Relaxed surfaces of ZnPbO2 (P-3m1)

Miller indices refer to the conventional cell with roughly a = 10.0 Å, c = 5.1 Å. A slab's termination, or an adsorbate's site, needn't be the most stable one. Unless it was free, the lattice is the bulk crystal's, which may come from another functional.

A (10-10) slab (24 O, 12 Pb and 12 Zn atoms), relaxed in r2SCAN:
48
Lattice="5.1433 0 0 0 9.9114 0 0 0 29.6866" pbc="T T F"
O 1.015 4.956 7.269
Zn 4.279 4.956 7.648
Pb 1.508 2.861 7.808
Pb 1.508 7.05 7.808
O 3.672 3.257 8.156
O 3.672 6.655 8.156
Pb 3.639 0 9.516
O 1.079 3.274 10.029
Zn 4.136 3.338 10.039
O 1.079 6.638 10.029
Zn 4.136 6.574 10.039
O 1.481 0 10.05
O 4.064 1.636 11.037
O 3.666 4.956 10.971
O 4.064 8.275 11.037
Zn 1.022 1.567 11.06
Zn 1.022 8.344 11.06
Pb 1.498 4.956 11.5
O 1.474 1.658 12.931
O 1.474 8.253 12.931
Pb 3.636 2.118 13.211
Pb 3.636 7.793 13.211
Zn 1.002 0 13.786
O 4.059 0 13.902
O 1.085 0 15.785
Zn 4.142 0 15.901
Pb 1.508 2.118 16.476
Pb 1.508 7.793 16.476
O 3.669 1.658 16.756
O 3.669 8.253 16.756
Pb 3.645 4.956 18.187
O 1.079 1.636 18.65
Zn 4.121 1.567 18.626
O 1.079 8.275 18.65
Zn 4.121 8.344 18.626
O 1.478 4.956 18.715
O 3.662 0 19.637
Zn 1.008 3.338 19.647
Zn 1.008 6.574 19.647
O 4.064 3.274 19.658
O 4.064 6.638 19.658
Pb 1.504 0 20.171
O 1.472 3.257 21.531
O 1.472 6.655 21.531
Pb 3.635 2.861 21.879
Pb 3.635 7.05 21.879
Zn 0.864 4.956 22.038
O 4.128 4.956 22.418

A (0001) slab (24 O, 12 Pb and 12 Zn atoms), relaxed in r2SCAN:
48
Lattice="9.9114 0 0 -4.9557 8.5835 0 0 0 22.6941" pbc="T T F"
Pb 0 3.309 7.739
Pb -2.09 6.929 7.739
Pb 2.09 6.929 7.739
Zn 4.956 1.038 7.835
Zn 3.376 3.773 7.835
Zn 6.535 3.773 7.835
O -1.704 4.738 7.754
O 1.704 4.738 7.754
O 0 7.69 7.754
O 3.267 1.886 7.894
O 6.644 1.886 7.894
O 4.956 4.811 7.894
O 0 3.71 9.958
O -1.742 6.728 9.958
O 1.742 6.728 9.958
Pb 2.756 1.591 10.091
Pb 7.155 1.591 10.091
Pb 4.956 5.401 10.091
Zn -1.589 4.805 10.223
Zn 1.589 4.805 10.223
Zn 0 7.557 10.223
O 4.956 0.967 10.295
O 3.315 3.808 10.295
O 6.596 3.808 10.295
O -1.641 4.775 12.399
O 1.641 4.775 12.399
O 0 7.617 12.399
Zn 4.956 1.027 12.471
Zn 3.367 3.778 12.471
Zn 6.544 3.778 12.471
Pb 0 3.183 12.603
Pb -2.199 6.992 12.603
Pb 2.199 6.992 12.603
O 3.213 1.855 12.736
O 6.698 1.855 12.736
O 4.956 4.873 12.736
O 0 3.773 14.8
O -1.688 6.697 14.8
O 1.688 6.697 14.8
O 4.956 0.893 14.94
O 3.251 3.845 14.94
O 6.66 3.845 14.94
Zn -1.579 4.811 14.859
Zn 1.579 4.811 14.859
Zn 0 7.546 14.859
Pb 2.866 1.655 14.955
Pb 7.045 1.655 14.955
Pb 4.956 5.274 14.955

A (21-30) slab (48 O, 24 Pb and 24 Zn atoms), relaxed in r2SCAN:
96
Lattice="5.1433 0 0 0 26.223 0 0 0 28.9391" pbc="T T F"
Pb 1.51 18.94 7.069
O 1.017 21.095 7.237
O 3.669 19.21 7.522
Zn 4.277 20.979 7.594
Pb 3.625 15.518 7.816
O 1.466 15.457 8.338
Pb 1.511 22.921 8.395
O 3.675 22.44 8.6
O 4.119 13.626 8.863
Zn 0.859 13.879 9.138
O 1.076 18.626 9.312
Zn 4.118 18.662 9.329
O 4.059 16.732 9.728
Zn 1.017 16.706 9.754
Pb 1.514 2.284 10.272
O 1.081 21.843 10.384
Zn 4.138 21.772 10.365
O 1.018 4.432 10.524
O 3.677 2.532 10.73
Pb 3.625 12.443 10.671
O 1.461 12.968 10.661
O 3.664 19.936 10.708
Zn 4.281 4.299 10.885
Pb 3.634 25.128 10.924
Pb 1.504 19.777 11.229
O 1.478 24.956 11.43
O 1.471 16.121 11.537
Pb 1.515 6.207 11.752
O 4.061 23.084 11.84
Pb 3.63 16.476 11.949
Zn 1.019 23.149 11.894
O 3.672 5.709 11.957
O 4.054 14.245 12.039
Zn 0.996 14.31 11.989
O 1.082 1.872 12.491
Zn 4.138 1.927 12.514
Zn 1.023 26.137 12.874
O 4.065 26.211 12.875
O 1.476 22.489 13.645
O 1.078 5.047 13.686
Zn 4.121 4.977 13.702
Pb 1.503 11.48 13.844
Pb 3.631 21.954 13.755
O 1.078 13.716 13.871
O 3.664 3.121 13.952
Zn 4.121 13.668 13.951
O 3.662 11.825 14.261
Pb 1.501 2.94 14.459
Pb 3.642 8.298 14.481
O 1.481 25.637 14.678
O 1.48 8.117 14.987
Zn 1.023 23.793 14.988
O 4.065 23.746 15.068
Pb 3.641 25.981 15.095
Zn 1.023 6.262 15.237
Pb 1.512 15.508 15.184
O 4.066 6.191 15.253
O 3.667 14.972 15.294
O 1.078 11.251 16.064
Zn 4.12 11.324 16.065
Zn 1.005 9.311 16.425
O 4.062 9.366 16.448
O 1.089 23.216 16.9
O 1.471 5.529 16.982
Zn 4.125 14.313 17.046
Pb 1.513 20.985 16.99
Zn 4.147 23.152 16.95
O 1.083 14.378 17.099
Pb 3.629 5.031 17.187
O 3.672 21.341 17.402
O 3.665 12.505 17.509
Pb 3.64 17.684 17.71
Pb 1.509 12.334 18.015
Zn 0.863 6.939 18.054
O 1.467 8.706 18.209
O 1.48 17.526 18.231
O 3.682 24.494 18.278
Pb 1.518 25.019 18.268
O 4.125 6.806 18.415
O 4.062 15.619 18.555
Zn 1.005 15.69 18.575
Pb 3.63 8.954 18.667
O 1.085 20.729 19.211
Zn 4.126 20.755 19.185
Zn 1.026 18.799 19.61
O 4.068 18.836 19.627
Zn 4.284 23.583 19.801
O 1.024 23.835 20.077
O 1.469 15.022 20.339
Pb 3.633 14.541 20.544
O 3.677 22.004 20.601
Pb 1.518 21.943 21.123
Zn 0.866 16.483 21.346
O 1.474 18.252 21.417
O 4.127 16.366 21.702
Pb 3.633 18.522 21.87

A (11-20) slab (36 O, 18 Pb and 18 Zn atoms), relaxed in r2SCAN:
72
Lattice="5.1433 0 0 0 17.167 0 0 0 28.5759" pbc="T T F"
Pb 3.629 6.828 7.094
Pb 1.514 10.339 7.094
O 1.47 6.66 7.592
O 3.673 10.507 7.592
O 4.122 4.76 7.723
O 1.021 12.407 7.723
Zn 0.862 4.949 8.045
Zn 4.281 12.218 8.045
Pb 3.629 3.225 9.245
Zn 1.022 7.583 9.238
O 4.063 7.614 9.217
O 1.08 9.553 9.217
Zn 4.121 9.584 9.238
Pb 1.514 13.942 9.245
O 1.466 3.74 9.344
O 3.678 13.427 9.344
Zn 1.002 4.775 10.922
O 1.475 6.641 10.862
O 3.668 10.526 10.862
Zn 4.141 12.392 10.922
O 4.058 4.706 10.955
O 1.085 12.461 10.955
Pb 3.636 6.905 11.337
Pb 1.507 10.262 11.337
Pb 1.501 1.62 12.162
Pb 3.642 15.547 12.162
O 3.664 1.883 12.623
O 1.078 3.808 12.642
O 4.065 13.359 12.642
O 1.479 15.284 12.623
Zn 4.12 3.751 12.706
Zn 1.023 13.416 12.706
O 1.079 0.953 14.288
Zn 4.136 1.045 14.288
O 3.665 4.75 14.288
Pb 1.509 5.3 14.288
Pb 3.634 11.867 14.288
O 1.479 12.417 14.288
Zn 1.008 16.122 14.288
O 4.064 16.214 14.288
O 1.078 3.808 15.934
Zn 4.12 3.751 15.87
Zn 1.023 13.416 15.87
O 4.065 13.359 15.934
O 3.664 1.883 15.953
O 1.479 15.284 15.953
Pb 1.501 1.62 16.414
Pb 3.642 15.547 16.414
Pb 3.636 6.905 17.238
Pb 1.507 10.262 17.238
O 4.058 4.706 17.621
O 1.085 12.461 17.621
Zn 1.002 4.775 17.654
O 1.475 6.641 17.714
O 3.668 10.526 17.714
Zn 4.141 12.392 17.654
O 1.466 3.74 19.232
O 3.678 13.427 19.232
Pb 3.629 3.225 19.331
Zn 1.022 7.583 19.338
Zn 4.121 9.584 19.338
Pb 1.514 13.942 19.331
O 4.063 7.614 19.359
O 1.08 9.553 19.359
Zn 0.862 4.949 20.531
Zn 4.281 12.218 20.531
O 4.122 4.76 20.853
O 1.021 12.407 20.853
O 1.47 6.66 20.984
O 3.673 10.507 20.984
Pb 3.629 6.828 21.482
Pb 1.514 10.339 21.482

A (10-11) slab (36 O, 18 Pb and 18 Zn atoms), relaxed in r2SCAN:
72
Lattice="9.9114 0 0 4.9557 10.0065 0 0 0 29.2353" pbc="T T F"
O 4.956 0.408 8.117
Pb 7.856 9.678 8.137
Pb 11.967 9.678 8.137
O 8.198 7.715 9.165
O 11.625 7.715 9.165
O 4.956 7.757 9.253
Zn 6.553 6.855 9.703
Zn 13.27 6.855 9.703
Pb 9.911 6.445 9.796
Zn 4.956 1.165 9.941
O 3.106 0.478 10.233
O 6.805 0.478 10.233
O 3.254 5.217 10.668
O 6.657 5.217 10.668
Pb 4.956 9.357 10.868
Zn 4.956 4.451 10.991
Zn 8.322 8.888 11.305
Zn 11.5 8.888 11.305
O 4.956 2.525 11.413
O 9.911 7.808 11.589
O 6.604 8.032 11.831
O 13.219 8.032 11.831
Pb 2.795 2.046 12.208
Pb 7.116 2.046 12.208
Pb 7.173 6.009 12.726
Pb 12.65 6.009 12.726
O 3.299 0.018 13.174
O 6.612 0.018 13.174
O 4.956 5.492 13.172
O 9.911 0.12 13.415
Zn 6.571 9.102 13.688
Zn 13.252 9.102 13.688
Pb 9.911 8.87 14.206
O 3.278 2.949 14.32
O 6.633 2.949 14.32
Zn 4.956 3.848 14.29
Zn 4.956 6.727 14.946
O 6.633 7.625 14.915
O 13.189 7.625 14.915
Pb 9.911 1.705 15.029
Zn 3.34 1.473 15.547
Zn 6.571 1.473 15.547
O 4.956 0.448 15.821
O 1.656 0.551 16.061
O 8.255 0.551 16.061
O 4.956 5.083 16.063
Pb 2.739 4.566 16.509
Pb 7.173 4.566 16.509
Pb 7.116 8.528 17.027
Pb 12.707 8.528 17.027
O 3.307 2.543 17.404
O 6.604 2.543 17.404
O 9.911 2.766 17.647
O 4.956 8.05 17.822
Zn 1.589 1.686 17.93
Zn 8.322 1.686 17.93
Zn 4.956 6.123 18.244
Pb 4.956 1.218 18.367
O 3.254 5.358 18.567
O 6.657 5.358 18.567
O 1.85 0.09 19.002
O 8.062 0.09 19.002
Zn 4.956 9.41 19.294
Pb 9.911 4.129 19.439
Zn 3.359 3.72 19.532
Zn 6.553 3.72 19.532
O 4.956 2.818 19.982
O 1.714 2.86 20.071
O 8.198 2.86 20.071
O 9.911 0.16 21.118
Pb 2.055 0.897 21.098
Pb 7.856 0.897 21.098
